Relaxed crystal structures

K3NaMo2O8 (P-3m1), relaxed in HSE06:
{"group": "P-3m1", "cell": {"a": 6.081, "c": 7.671}, "sites": [["K", "1a", 0, 0, 0], ["K", "2d", "1/3", "2/3", 0.3413], ["Na", "1b", 0, 0, 0.5], ["Mo", "2d", "1/3", "2/3", 0.783], ["O", "2d", "1/3", "2/3", 0.0101], ["O", "6i", 0.1776, 0.8224, 0.6996]]}

K3Na(SO4)2 (P-3m1), relaxed in HSE06:
{"group": "P-3m1", "cell": {"a": 5.722, "c": 7.372}, "sites": [["K", "1a", 0, 0, 0], ["K", "2d", "1/3", "2/3", 0.3198], ["Na", "1b", 0, 0, 0.5], ["S", "2d", "1/3", "2/3", 0.766], ["O", "2d", "1/3", "2/3", 0.9637], ["O", "6i", 0.193, 0.807, 0.6955]]}

K3Na(S2O3)2 (P-3m1), relaxed in HSE06:
{"group": "P-3m1", "cell": {"a": 5.716, "c": 10.069}, "sites": [["K", "1a", 0, 0, 0], ["K", "2d", "1/3", "2/3", 0.3463], ["Na", "1b", 0, 0, 0.5], ["S", "2d", "1/3", "2/3", 0.6853], ["S", "2d", "1/3", "2/3", 0.8829], ["O", "6i", 0.193, 0.807, 0.6365]]}

KNaS2O3 (P-3m1), relaxed in HSE06:
{"group": "P-3m1", "cell": {"a": 5.656, "c": 9.903}, "sites": [["Na", "1a", 0, 0, 0], ["K", "2d", "1/3", "2/3", 0.3372], ["Na", "1b", 0, 0, 0.5], ["S", "2d", "1/3", "2/3", 0.6902], ["S", "2d", "1/3", "2/3", 0.8916], ["O", "6i", 0.1915, 0.8085, 0.641]]}

K3NaP2O6F2 (P-3m1), relaxed in HSE06:
{"group": "P-3m1", "cell": {"a": 5.788, "c": 7.426}, "sites": [["K", "1a", 0, 0, 0], ["K", "2d", "1/3", "2/3", 0.3291], ["Na", "1b", 0, 0, 0.5], ["P", "2d", "1/3", "2/3", 0.7544], ["F", "2d", "1/3", "2/3", 0.9728], ["O", "6i", 0.1874, 0.8126, 0.7059]]}

KNaCa2(CO3)2F2 (P-3m1), relaxed in HSE06:
{"group": "P-3m1", "cell": {"a": 5.013, "c": 10.055}, "sites": [["K", "1a", 0, 0, 0], ["Ca", "2d", "1/3", "2/3", 0.2913], ["Na", "1b", 0, 0, 0.5], ["C", "2d", "1/3", "2/3", 0.661], ["F", "2d", "1/3", "2/3", 0.0871], ["O", "6i", 0.1864, 0.8136, 0.6611]]}

KNaCa2(CO3)2F2 (P-3m1), relaxed in r2SCAN:
{"group": "P-3m1", "cell": {"a": 5.058, "c": 8.369}, "sites": [["K", "1a", 0, 0, 0], ["Ca", "2d", "1/3", "2/3", 0.2688], ["Na", "1b", 0, 0, 0.5], ["C", "2d", "1/3", "2/3", 0.6872], ["F", "2d", "1/3", "2/3", 0.025], ["O", "6i", 0.1869, 0.8131, 0.6853]]}

Na2BaMg(CO3)2F2 (P-3m1), relaxed in HSE06:
{"group": "P-3m1", "cell": {"a": 4.946, "c": 8.117}, "sites": [["Ba", "1a", 0, 0, 0], ["Na", "2d", "1/3", "2/3", 0.2926], ["Mg", "1b", 0, 0, 0.5], ["C", "2d", "1/3", "2/3", 0.6605], ["F", "2d", "1/3", "2/3", 0.0319], ["O", "6i", 0.1845, 0.8155, 0.6602]]}

KNaB2C2N2H6 (P-3m1), relaxed in HSE06:
{"group": "P-3m1", "cell": {"a": 4.394, "c": 11.615}, "sites": [["K", "1a", 0, 0, 0], ["Na", "1b", 0, 0, 0.5], ["N", "2d", "1/3", "2/3", 0.1226], ["C", "2d", "1/3", "2/3", 0.2223], ["B", "2d", "1/3", "2/3", 0.3569], ["H", "6i", 0.4849, 0.5151, 0.3894]]}

NaBCNH3 (P-3m1), relaxed in HSE06:
{"group": "P-3m1", "cell": {"a": 4.204, "c": 11.177}, "sites": [["Na", "1a", 0, 0, 0], ["Na", "1b", 0, 0, 0.5], ["N", "2d", "1/3", "2/3", 0.1056], ["C", "2d", "1/3", "2/3", 0.2092], ["B", "2d", "1/3", "2/3", 0.3489], ["H", "6i", 0.4913, 0.5087, 0.3826]]}

Na6H(CN2)2F (P-3m1), relaxed in HSE06:
{"group": "P-3m1", "cell": {"a": 6.24, "c": 5.712}, "sites": [["F", "1a", 0, 0, 0], ["H", "1b", 0, 0, 0.5], ["N", "2d", "1/3", "2/3", 0.5278], ["C", "2d", "1/3", "2/3", 0.7423], ["N", "2d", "1/3", "2/3", 0.9574], ["Na", "6i", 0.171, 0.829, 0.2453]]}

Na2BaMg(PO4)2 (P-3m1), relaxed in HSE06:
{"group": "P-3m1", "cell": {"a": 5.337, "c": 6.969}, "sites": [["Ba", "1a", 0, 0, 0], ["Na", "2d", "1/3", "2/3", 0.3186], ["Mg", "1b", 0, 0, 0.5], ["P", "2d", "1/3", "2/3", 0.7586], ["O", "2d", "1/3", "2/3", 0.977], ["O", "6i", 0.1774, 0.8226, 0.6803]]}

Na6(CN2)2ClF (P-3m1), relaxed in HSE06:
{"group": "P-3m1", "cell": {"a": 6.478, "c": 5.855}, "sites": [["F", "1a", 0, 0, 0], ["Cl", "1b", 0, 0, 0.5], ["N", "2d", "1/3", "2/3", 0.4897], ["C", "2d", "1/3", "2/3", 0.6976], ["N", "2d", "1/3", "2/3", 0.9099], ["Na", "6i", 0.1792, 0.8208, 0.2125]]}

Na3H(CN2) (P63/mmc), relaxed in HSE06:
{"group": "P6_3/mmc", "cell": {"a": 6.278, "c": 5.72}, "sites": [["Na", "6h", 0.8279, 0.6558, 0.25], ["C", "2c", "1/3", "2/3", 0.25], ["N", "4f", "1/3", "2/3", 0.0354], ["H", "2a", 0, 0, 0]]}

NaLiB2C2N2H6 (P-3m1), relaxed in HSE06:
{"group": "P-3m1", "cell": {"a": 4.049, "c": 11.035}, "sites": [["Na", "1a", 0, 0, 0], ["Li", "1b", 0, 0, 0.5], ["N", "2d", "1/3", "2/3", 0.1117], ["C", "2d", "1/3", "2/3", 0.2166], ["B", "2d", "1/3", "2/3", 0.358], ["H", "6i", 0.4967, 0.5033, 0.3926]]}
